Relaxed structures: Cmcm HfSi2(010) on P63/mmc Pt2Si3(10-10)

10 cells of HfSi2(010) on 3 of Pt2Si3(10-10), with [10-3] along [1-210]; the film is strained by +4.0% and +1.7% in the plane and −2.0% along its normal. The learned potential PET-MAD placed the film on the substrate, for up to three pairs of terminations. DFT then relaxed up to 6 Å on each side of the interface, with the rest of the substrate held and the rest of the film rigid, and the same atoms of each slab alone.

The interface (40 Hf, 48 Pt and 152 Si atoms), relaxed in r2SCAN+rVV10:
240
Lattice="11.7078 0 0 0 12.003 0 0 0 40.32" pbc="T T F"
Si 3.901 9.014 7.123
Si 7.804 9.014 7.123
Si 11.706 9.014 7.123
Pt 1.949 7.651 7.841
Pt 5.852 7.651 7.841
Pt 9.755 7.651 7.841
Pt 1.949 10.373 7.833
Pt 5.851 10.373 7.833
Pt 9.754 10.373 7.833
Si 1.949 0.762 7.866
Si 5.851 0.762 7.866
Si 9.754 0.762 7.866
Si 1.952 5.258 7.864
Si 5.854 5.258 7.864
Si 9.757 5.258 7.864
Pt 0 1.645 8.946
Pt 3.902 1.645 8.946
Pt 7.805 1.645 8.946
Pt -0.001 4.373 8.942
Pt 3.902 4.373 8.942
Pt 7.804 4.373 8.942
Si 3.901 6.775 8.936
Si 7.804 6.775 8.936
Si 11.706 6.775 8.936
Si 3.901 11.246 8.933
Si 7.803 11.246 8.933
Si 11.706 11.246 8.933
Si 1.952 3.011 9.965
Si 5.855 3.011 9.965
Si 9.757 3.011 9.965
Si 1.954 9.002 10.088
Si 5.856 9.002 10.088
Si 9.759 9.002 10.088
Si -0.001 0.783 11.172
Si 3.902 0.783 11.172
Si 7.804 0.783 11.172
Si 0 5.221 11.171
Si 3.903 5.221 11.171
Si 7.805 5.221 11.171
Pt 0.001 7.649 11.18
Pt 3.904 7.649 11.18
Pt 7.807 7.649 11.18
Pt 0 10.358 11.17
Pt 3.902 10.358 11.17
Pt 7.805 10.358 11.17
Pt 1.951 1.644 12.285
Pt 5.854 1.644 12.285
Pt 9.757 1.644 12.285
Pt 1.951 4.357 12.285
Pt 5.854 4.357 12.285
Pt 9.757 4.357 12.285
Si 1.951 6.779 12.285
Si 5.854 6.779 12.285
Si 9.757 6.779 12.285
Si 1.951 11.226 12.285
Si 5.854 11.226 12.285
Si 9.757 11.226 12.285
Si 0 3.001 13.411
Si 3.903 3.001 13.411
Si 7.805 3.001 13.411
Si 0 9.002 13.411
Si 3.903 9.002 13.411
Si 7.805 9.002 13.411
Si 1.935 0.699 14.51
Si 5.835 0.748 14.521
Si 9.769 0.717 14.508
Si 1.963 5.25 14.521
Si 5.868 5.303 14.51
Si 9.736 5.282 14.509
Pt 1.883 7.645 14.495
Pt 5.918 10.355 14.485
Pt 9.623 7.651 14.596
Pt 9.885 10.349 14.587
Pt 5.812 7.674 14.667
Pt 1.989 10.329 14.656
Pt 7.799 1.653 15.548
Pt 0 4.341 15.549
Pt -0.001 1.619 15.57
Pt 3.852 1.641 15.593
Pt 3.949 4.356 15.585
Pt 7.8 4.377 15.571
Si 3.822 6.825 15.696
Si 11.643 6.818 15.662
Si 3.978 11.173 15.691
Si 7.863 11.178 15.66
Si 7.747 6.867 15.879
Si 0.053 11.134 15.869
Si 9.753 2.992 16.592
Si 1.915 2.883 16.668
Si 5.884 3.115 16.667
Si 9.76 9.016 16.852
Si 5.841 8.819 17.047
Si 1.947 9.168 17.036
Si 3.749 0.738 17.816
Si 7.758 0.655 17.761
Si 11.651 0.703 17.841
Si 4.035 5.249 17.814
Si 0.03 5.334 17.762
Si 7.839 5.293 17.844
Pt 11.55 7.718 17.924
Pt 7.947 10.272 17.924
Pt 3.71 7.628 17.965
Pt 4.072 10.361 17.956
Pt 0.123 10.392 18.343
Pt 7.654 7.602 18.362
Pt 5.752 1.591 18.66
Pt 9.665 1.628 18.738
Pt 2.033 4.395 18.666
Pt 9.827 4.362 18.733
Pt 1.803 1.666 18.924
Pt 5.981 4.319 18.923
Si 1.737 6.789 19.104
Si 6.044 11.199 19.099
Si 5.556 6.793 19.188
Si 2.224 11.193 19.18
Si 9.742 6.756 19.289
Si 9.752 11.237 19.29
Si 3.892 2.993 19.544
Si 11.615 2.911 19.776
Si 7.882 3.09 19.784
Hf 11.514 8.354 20.93
Hf 7.97 9.623 20.924
Hf 3.352 7.185 21.186
Hf 4.425 10.791 21.181
Hf 0.921 0.048 21.263
Hf 6.855 5.926 21.269
Hf 9.142 1.2 21.421
Hf 5.704 2.436 21.405
Hf 2.075 3.54 21.408
Hf 10.338 4.777 21.422
Si 9.188 7.25 21.701
Si 5.666 8.418 21.703
Si 2.11 9.561 21.705
Si 10.294 10.727 21.7
Si 0.965 6.027 21.786
Si 6.81 11.95 21.783
Si 3.308 1.178 21.852
Si 4.469 4.797 21.855
Si 11.464 2.375 22.11
Si 8.02 3.601 22.117
Si 7.412 7.829 23.313
Si 3.888 8.99 23.326
Si 0.362 10.149 23.313
Si 5.063 0.543 23.417
Si 2.712 5.432 23.42
Si 10.895 6.65 23.358
Si 8.587 11.327 23.355
Si 1.57 1.744 23.508
Si 6.204 4.231 23.511
Si 9.742 2.987 23.635
Hf 5.061 6.634 24.139
Hf 1.54 7.808 24.124
Hf 9.741 8.989 24.148
Hf 6.235 10.171 24.123
Hf 2.713 11.345 24.138
Hf 10.919 0.539 24.188
Hf 7.389 1.776 24.191
Hf 3.887 2.987 24.174
Hf 0.386 4.199 24.191
Hf 8.563 5.435 24.189
Si 3.302 1.188 26.231
Si 9.156 1.187 26.231
Si 5.644 2.387 26.231
Si 11.497 2.388 26.231
Si 2.131 3.587 26.231
Si 7.985 3.588 26.231
Si 4.473 4.789 26.231
Si 10.327 4.787 26.231
Si 0.96 5.989 26.231
Si 6.815 5.988 26.231
Si 3.302 7.188 26.231
Si 9.156 7.189 26.231
Si 5.644 8.389 26.231
Si 11.498 8.388 26.231
Si 2.131 9.59 26.231
Si 7.985 9.589 26.231
Si 4.473 10.789 26.231
Si 10.327 10.79 26.231
Si 0.961 11.989 26.231
Si 6.814 11.99 26.231
Hf 5.056 0.587 28.307
Hf 1.543 1.787 28.307
Hf 9.739 2.987 28.307
Hf 6.226 4.188 28.307
Hf 2.714 5.388 28.307
Hf 10.909 6.588 28.307
Hf 7.397 7.788 28.307
Hf 3.885 8.989 28.307
Hf 0.372 10.189 28.307
Hf 8.568 11.389 28.307
Si 10.91 0.587 29.021
Si 7.397 1.787 29.021
Si 3.885 2.987 29.021
Si 0.373 4.187 29.021
Si 8.568 5.388 29.021
Si 5.056 6.588 29.021
Si 1.543 7.788 29.021
Si 9.739 8.989 29.021
Si 6.226 10.189 29.021
Si 2.714 11.389 29.021
Si 9.153 1.186 30.601
Si 5.641 2.386 30.601
Si 2.128 3.586 30.601
Si 10.324 4.787 30.601
Si 6.811 5.987 30.601
Si 3.299 7.187 30.601
Si 11.495 8.387 30.601
Si 7.982 9.588 30.601
Si 4.47 10.788 30.601
Si 0.958 11.988 30.601
Hf 3.299 1.185 31.185
Hf 11.494 2.386 31.185
Hf 7.982 3.586 31.185
Hf 4.469 4.786 31.185
Hf 0.957 5.987 31.185
Hf 9.152 7.187 31.185
Hf 5.64 8.387 31.185
Hf 2.128 9.587 31.185
Hf 10.323 10.788 31.185
Hf 6.811 11.988 31.185
Si 5.054 0.593 33.298
Si 10.918 0.585 33.294
Si 1.541 1.793 33.298
Si 7.406 1.785 33.294
Si 3.893 2.985 33.294
Si 9.737 2.993 33.298
Si 0.381 4.186 33.294
Si 6.224 4.193 33.298
Si 2.712 5.394 33.298
Si 8.576 5.386 33.294
Si 5.064 6.586 33.294
Si 10.908 6.594 33.298
Si 1.552 7.787 33.294
Si 7.395 7.794 33.298
Si 3.883 8.995 33.298
Si 9.747 8.987 33.294
Si 0.371 10.195 33.298
Si 6.235 10.187 33.294
Si 2.723 11.387 33.294
Si 8.566 11.395 33.298

The strained slab of Cmcm HfSi2(010) alone (40 Hf and 80 Si atoms), relaxed in r2SCAN+rVV10:
120
Lattice="11.7078 0 0 0 12.003 0 0 0 25.6" pbc="T T F"
Si 3.29 1.192 6.11
Si 7.975 3.587 6.111
Si 0.947 5.992 6.125
Si 5.635 8.392 6.118
Si 10.319 10.793 6.101
Hf 9.149 1.187 6.724
Hf 5.633 2.388 6.742
Hf 2.122 3.589 6.722
Hf 10.314 4.787 6.738
Hf 6.806 5.989 6.726
Hf 3.294 7.191 6.739
Hf 11.487 8.397 6.721
Hf 7.98 9.593 6.741
Hf 4.463 10.795 6.726
Hf 0.951 11.991 6.742
Si 11.489 2.389 7.354
Si 4.464 4.789 7.357
Si 9.148 7.191 7.355
Si 2.123 9.591 7.355
Si 6.807 11.992 7.355
Si 4.902 0.635 8.694
Si 1.689 1.744 8.691
Si 9.584 3.036 8.692
Si 6.374 4.143 8.691
Si 2.553 5.439 8.687
Si 11.062 6.542 8.683
Si 7.241 7.838 8.69
Si 4.03 8.944 8.691
Si 0.218 10.237 8.693
Si 8.713 11.345 8.693
Hf 10.934 0.672 9.593
Hf 7.364 1.706 9.594
Hf 3.908 3.073 9.593
Hf 0.338 4.105 9.594
Hf 8.594 5.473 9.593
Hf 5.021 6.508 9.592
Hf 1.568 7.876 9.595
Hf 9.706 8.907 9.593
Hf 6.251 10.274 9.593
Hf 2.681 11.309 9.593
Si 3.295 1.189 11.652
Si 9.15 1.188 11.652
Si 5.637 2.388 11.652
Si 11.491 2.39 11.652
Si 2.125 3.589 11.652
Si 7.979 3.59 11.652
Si 4.466 4.79 11.652
Si 10.32 4.789 11.652
Si 0.954 5.991 11.652
Si 6.808 5.989 11.652
Si 3.296 7.19 11.652
Si 9.149 7.191 11.652
Si 5.637 8.391 11.652
Si 11.491 8.39 11.652
Si 2.125 9.591 11.652
Si 7.979 9.59 11.652
Si 4.466 10.791 11.652
Si 10.32 10.792 11.652
Si 0.954 11.991 11.652
Si 6.808 11.992 11.652
Hf 5.049 0.588 13.727
Hf 1.536 1.789 13.727
Hf 9.732 2.989 13.727
Hf 6.22 4.189 13.727
Hf 2.707 5.389 13.727
Hf 10.903 6.59 13.727
Hf 7.39 7.79 13.727
Hf 3.878 8.99 13.727
Hf 0.366 10.191 13.727
Hf 8.561 11.391 13.727
Si 10.903 0.588 14.442
Si 7.391 1.789 14.442
Si 3.878 2.989 14.442
Si 0.366 4.189 14.442
Si 8.562 5.389 14.442
Si 5.049 6.59 14.442
Si 1.537 7.79 14.442
Si 9.732 8.99 14.442
Si 6.22 10.191 14.442
Si 2.708 11.391 14.442
Si 9.146 1.187 16.021
Si 5.634 2.388 16.021
Si 2.122 3.588 16.021
Si 10.317 4.788 16.021
Si 6.805 5.989 16.021
Si 3.292 7.189 16.021
Si 11.488 8.389 16.021
Si 7.976 9.589 16.021
Si 4.463 10.79 16.021
Si 0.951 11.99 16.021
Hf 3.292 1.187 16.605
Hf 11.487 2.387 16.605
Hf 7.975 3.588 16.605
Hf 4.463 4.788 16.605
Hf 0.95 5.988 16.605
Hf 9.146 7.189 16.605
Hf 5.633 8.389 16.605
Hf 2.121 9.589 16.605
Hf 10.317 10.789 16.605
Hf 6.804 11.99 16.605
Si 5.047 0.594 18.719
Si 10.912 0.587 18.715
Si 1.535 1.794 18.719
Si 7.399 1.787 18.715
Si 3.887 2.987 18.715
Si 9.73 2.995 18.719
Si 0.374 4.187 18.715
Si 6.218 4.195 18.719
Si 2.705 5.395 18.719
Si 8.57 5.388 18.715
Si 5.058 6.588 18.715
Si 10.901 6.596 18.719
Si 1.545 7.788 18.715
Si 7.389 7.796 18.719
Si 3.876 8.996 18.719
Si 9.741 8.989 18.715
Si 0.364 10.197 18.719
Si 6.228 10.189 18.715
Si 2.716 11.389 18.715
Si 8.559 11.397 18.719

The interface (40 Hf, 48 Pt and 152 Si atoms), relaxed in r2SCAN+rVV10:
240
Lattice="11.7078 0 0 0 12.003 0 0 0 40.32" pbc="T T F"
Si 3.901 9.014 6.9
Si 7.804 9.014 6.9
Si 11.706 9.014 6.9
Si 1.949 0.762 7.644
Si 5.851 0.762 7.644
Si 9.754 0.762 7.644
Si 1.952 5.258 7.642
Si 5.854 5.258 7.642
Si 9.757 5.258 7.642
Pt 1.949 7.651 7.618
Pt 5.852 7.651 7.618
Pt 9.755 7.651 7.618
Pt 1.949 10.373 7.61
Pt 5.851 10.373 7.61
Pt 9.754 10.373 7.61
Pt 0 1.645 8.724
Pt 3.902 1.645 8.724
Pt 7.805 1.645 8.724
Pt -0.001 4.373 8.72
Pt 3.902 4.373 8.72
Pt 7.804 4.373 8.72
Si 3.901 6.775 8.713
Si 7.804 6.775 8.713
Si 11.706 6.775 8.713
Si 3.901 11.246 8.71
Si 7.803 11.246 8.71
Si 11.706 11.246 8.71
Si 1.952 3.011 9.742
Si 5.855 3.011 9.742
Si 9.757 3.011 9.742
Si 1.954 9.002 9.866
Si 5.856 9.002 9.866
Si 9.759 9.002 9.866
Si -0.001 0.783 10.95
Si 3.902 0.783 10.95
Si 7.804 0.783 10.95
Si 0 5.221 10.949
Si 3.903 5.221 10.949
Si 7.805 5.221 10.949
Pt 0 10.358 10.948
Pt 3.902 10.358 10.948
Pt 7.805 10.358 10.948
Pt 0.001 7.649 10.957
Pt 3.904 7.649 10.957
Pt 7.807 7.649 10.957
Pt 1.951 1.644 12.062
Pt 5.854 1.644 12.062
Pt 9.757 1.644 12.062
Pt 1.951 4.357 12.062
Pt 5.854 4.357 12.062
Pt 9.757 4.357 12.062
Si 1.951 6.779 12.062
Si 5.854 6.779 12.062
Si 9.757 6.779 12.062
Si 1.951 11.226 12.062
Si 5.854 11.226 12.062
Si 9.757 11.226 12.062
Si 0 3.001 13.189
Si 3.903 3.001 13.189
Si 7.805 3.001 13.189
Si 0 9.002 13.189
Si 3.903 9.002 13.189
Si 7.805 9.002 13.189
Si 5.851 0.715 14.291
Si 1.983 0.792 14.324
Si 9.684 0.779 14.316
Si 5.813 5.219 14.316
Si 1.952 5.301 14.273
Si 9.825 5.277 14.292
Pt 5.92 7.62 14.319
Pt 1.937 10.385 14.292
Pt 9.742 10.371 14.313
Pt 1.994 7.681 14.382
Pt 9.774 7.679 14.37
Pt 5.798 10.326 14.352
Pt 11.671 1.681 15.333
Pt 7.849 4.337 15.27
Pt 3.975 1.65 15.419
Pt 0.069 4.408 15.426
Pt 3.809 4.383 15.445
Si 7.773 11.202 15.412
Si 11.69 11.256 15.406
Pt 7.724 1.62 15.496
Si 0.017 6.848 15.509
Si 3.951 6.813 15.51
Si 7.844 6.785 15.521
Si 3.873 11.214 15.515
Si 1.94 2.937 16.357
Si 5.852 3.059 16.356
Si 9.755 3.05 16.427
Si 5.96 8.755 16.602
Si 2.008 8.788 16.655
Si 9.757 8.969 16.715
Si 0.068 0.834 17.631
Si 7.82 5.118 17.567
Pt 7.737 10.206 17.553
Si 7.598 0.622 17.716
Si 0.134 5.345 17.675
Pt 0.148 10.492 17.656
Si 3.879 0.821 17.755
Si 3.712 5.227 17.76
Pt 4.071 7.685 17.766
Pt 11.699 7.763 17.756
Pt 3.499 10.47 17.763
Pt 7.791 7.437 17.87
Pt 5.789 4.144 18.487
Pt 9.627 1.556 18.566
Pt 1.95 2.054 18.573
Pt 9.855 4.354 18.618
Si 5.682 10.886 18.677
Si 9.723 11.147 18.67
Si 2.091 7.125 19.011
Si 5.864 6.522 19.056
Si 9.887 6.724 19.081
Pt 5.854 1.346 19.226
Pt 1.805 4.775 19.32
Si 11.602 2.918 19.37
Si 3.957 2.95 19.415
Si 7.871 3.086 19.354
Si 1.742 10.769 19.426
Si 0.703 8.757 20.247
Si 7.877 6.902 20.523
Si 4.322 7.815 20.473
Si 2.049 0.662 20.768
Si 11.387 5.364 20.812
Si 9.159 10.248 20.792
Si 5.617 11.528 20.95
Si 10.344 1.742 21.06
Si 6.692 3.053 21.332
Si 3.278 4.225 21.31
Hf 5.613 5.504 21.62
Hf 10.27 7.838 21.631
Hf 6.772 9.152 21.596
Hf 3.325 10.24 21.6
Hf 7.975 0.638 21.683
Hf 9.101 4.228 21.655
Hf 2.095 6.609 21.675
Hf 11.446 11.359 21.664
Hf 4.378 1.779 21.828
Hf 0.934 2.994 21.772
Si 8.522 2.42 23.739
Si 7.341 4.872 23.725
Si 9.682 6.041 23.695
Si 3.849 6.069 23.748
Si 0.319 7.243 23.722
Si 6.199 7.28 23.675
Si 2.667 8.45 23.687
Si 8.506 8.453 23.71
Si 5.019 9.626 23.721
Si 10.867 9.625 23.712
Si 1.516 10.798 23.697
Si 7.363 10.829 23.714
Si 9.714 0.003 23.753
Si 0.299 1.167 23.753
Si 6.22 1.215 23.772
Si 2.639 2.398 23.826
Si 10.833 3.624 23.759
Si 4.994 3.661 23.774
Si 1.478 4.851 23.754
Si 3.811 11.972 23.765
Hf 2.078 0.632 25.836
Hf 10.274 1.832 25.836
Hf 6.761 3.033 25.836
Hf 3.249 4.233 25.836
Hf 11.444 5.433 25.836
Hf 7.932 6.633 25.836
Hf 4.42 7.834 25.836
Hf 0.907 9.034 25.836
Hf 9.103 10.234 25.836
Hf 5.591 11.435 25.836
Si 7.932 0.632 26.551
Si 4.42 1.832 26.551
Si 0.908 3.033 26.551
Si 9.103 4.233 26.551
Si 5.591 5.433 26.551
Si 2.079 6.633 26.551
Si 10.274 7.834 26.551
Si 6.762 9.034 26.551
Si 3.249 10.234 26.551
Si 11.445 11.435 26.551
Si 9.689 0.033 28.093
Si 6.177 1.234 28.093
Si 2.664 2.434 28.093
Si 10.86 3.634 28.093
Si 7.348 4.834 28.093
Si 3.835 6.035 28.093
Si 0.323 7.235 28.093
Si 8.518 8.435 28.093
Si 5.006 9.636 28.093
Si 1.494 10.836 28.093
Hf 3.835 0.033 28.808
Hf 0.323 1.233 28.808
Hf 8.518 2.434 28.808
Hf 5.006 3.634 28.808
Hf 1.494 4.834 28.808
Hf 9.689 6.035 28.808
Hf 6.177 7.235 28.808
Hf 2.664 8.435 28.808
Hf 10.86 9.636 28.808
Hf 7.347 10.836 28.808
Si 2.08 0.635 30.908
Si 7.931 0.637 30.898
Si 4.419 1.837 30.898
Si 10.275 1.835 30.908
Si 0.907 3.038 30.898
Si 6.763 3.036 30.908
Si 3.251 4.236 30.908
Si 9.102 4.238 30.898
Si 5.59 5.438 30.898
Si 11.446 5.436 30.908
Si 2.078 6.639 30.898
Si 7.934 6.637 30.908
Si 4.422 7.837 30.908
Si 10.273 7.839 30.898
Si 0.909 9.037 30.908
Si 6.761 9.039 30.898
Si 3.248 10.239 30.898
Si 9.105 10.237 30.908
Si 5.592 11.438 30.908
Si 11.444 11.44 30.898
Hf 9.686 0.03 32.95
Hf 6.174 1.231 32.95
Hf 2.662 2.431 32.95
Hf 10.857 3.631 32.95
Hf 7.345 4.832 32.95
Hf 3.832 6.032 32.95
Hf 0.32 7.232 32.95
Hf 8.515 8.432 32.95
Hf 5.003 9.633 32.95
Hf 1.491 10.833 32.95
Si 3.834 0.031 33.585
Si 0.321 1.231 33.585
Si 8.517 2.431 33.585
Si 5.005 3.631 33.585
Si 1.492 4.832 33.585
Si 9.688 6.032 33.585
Si 6.175 7.232 33.585
Si 2.663 8.433 33.585
Si 10.858 9.633 33.585
Si 7.346 10.833 33.585

The strained slab of Cmcm HfSi2(010) alone (40 Hf and 80 Si atoms), relaxed in r2SCAN+rVV10:
120
Lattice="11.7078 0 0 0 12.003 0 0 0 25.6" pbc="T T F"
Si 2.08 0.709 6.679
Si 10.276 1.909 6.683
Si 6.763 3.11 6.683
Si 3.251 4.31 6.686
Si 11.447 5.51 6.684
Si 7.934 6.71 6.68
Si 4.422 7.911 6.682
Si 0.909 9.111 6.684
Si 9.105 10.311 6.686
Si 5.593 11.511 6.686
Hf 7.934 0.709 7.179
Hf 4.422 1.909 7.179
Hf 0.909 3.108 7.179
Hf 9.105 4.31 7.179
Hf 5.593 5.511 7.179
Hf 2.08 6.711 7.179
Hf 10.275 7.91 7.179
Hf 6.763 9.11 7.179
Hf 3.251 10.311 7.179
Hf 11.447 11.512 7.179
Si 3.837 0.109 9.23
Si 9.69 0.108 9.245
Si 0.324 1.309 9.23
Si 6.178 1.309 9.245
Si 2.666 2.509 9.245
Si 8.52 2.509 9.23
Si 5.007 3.71 9.23
Si 10.861 3.71 9.245
Si 1.495 4.91 9.23
Si 7.349 4.91 9.245
Si 3.836 6.11 9.245
Si 9.691 6.11 9.23
Si 0.324 7.31 9.245
Si 6.178 7.31 9.23
Si 2.666 8.511 9.23
Si 8.52 8.511 9.245
Si 5.007 9.711 9.245
Si 10.861 9.711 9.229
Si 1.495 10.911 9.245
Si 7.349 10.911 9.229
Hf 2.08 0.709 11.317
Hf 10.276 1.909 11.317
Hf 6.763 3.109 11.317
Hf 3.251 4.31 11.317
Hf 11.447 5.51 11.317
Hf 7.934 6.71 11.317
Hf 4.422 7.91 11.317
Hf 0.91 9.111 11.317
Hf 9.105 10.311 11.317
Hf 5.593 11.511 11.317
Si 7.935 0.709 12.032
Si 4.422 1.909 12.032
Si 0.91 3.109 12.032
Si 9.105 4.309 12.032
Si 5.593 5.51 12.032
Si 2.081 6.71 12.032
Si 10.276 7.91 12.032
Si 6.764 9.111 12.032
Si 3.252 10.311 12.032
Si 11.447 11.511 12.032
Si 9.691 0.11 13.575
Si 6.179 1.31 13.575
Si 2.667 2.51 13.575
Si 10.862 3.711 13.575
Si 7.35 4.911 13.575
Si 3.838 6.111 13.575
Si 0.325 7.311 13.575
Si 8.521 8.512 13.575
Si 5.008 9.712 13.575
Si 1.496 10.912 13.575
Hf 3.837 0.11 14.29
Hf 0.325 1.31 14.29
Hf 8.52 2.51 14.29
Hf 5.008 3.711 14.29
Hf 1.496 4.911 14.29
Hf 9.691 6.111 14.29
Hf 6.179 7.311 14.29
Hf 2.667 8.512 14.29
Hf 10.862 9.712 14.29
Hf 7.35 10.912 14.29
Si 2.082 0.712 16.39
Si 7.934 0.714 16.379
Si 4.421 1.914 16.379
Si 10.278 1.912 16.39
Si 0.909 3.114 16.379
Si 6.765 3.112 16.39
Si 3.253 4.313 16.39
Si 9.104 4.315 16.379
Si 5.592 5.515 16.379
Si 11.448 5.513 16.39
Si 2.08 6.715 16.379
Si 7.936 6.713 16.39
Si 4.424 7.913 16.39
Si 10.275 7.915 16.379
Si 0.912 9.114 16.39
Si 6.763 9.116 16.379
Si 3.251 10.316 16.379
Si 9.107 10.314 16.39
Si 5.595 11.514 16.39
Si 11.446 11.516 16.379
Hf 9.688 0.107 18.432
Hf 6.176 1.307 18.432
Hf 2.664 2.507 18.432
Hf 10.859 3.708 18.432
Hf 7.347 4.908 18.432
Hf 3.835 6.108 18.432
Hf 0.322 7.309 18.432
Hf 8.518 8.509 18.432
Hf 5.005 9.709 18.432
Hf 1.493 10.91 18.432
Si 3.836 0.107 19.066
Si 0.324 1.308 19.066
Si 8.519 2.508 19.066
Si 5.007 3.708 19.066
Si 1.494 4.908 19.066
Si 9.69 6.109 19.066
Si 6.178 7.309 19.066
Si 2.665 8.509 19.066
Si 10.861 9.71 19.066
Si 7.348 10.91 19.066
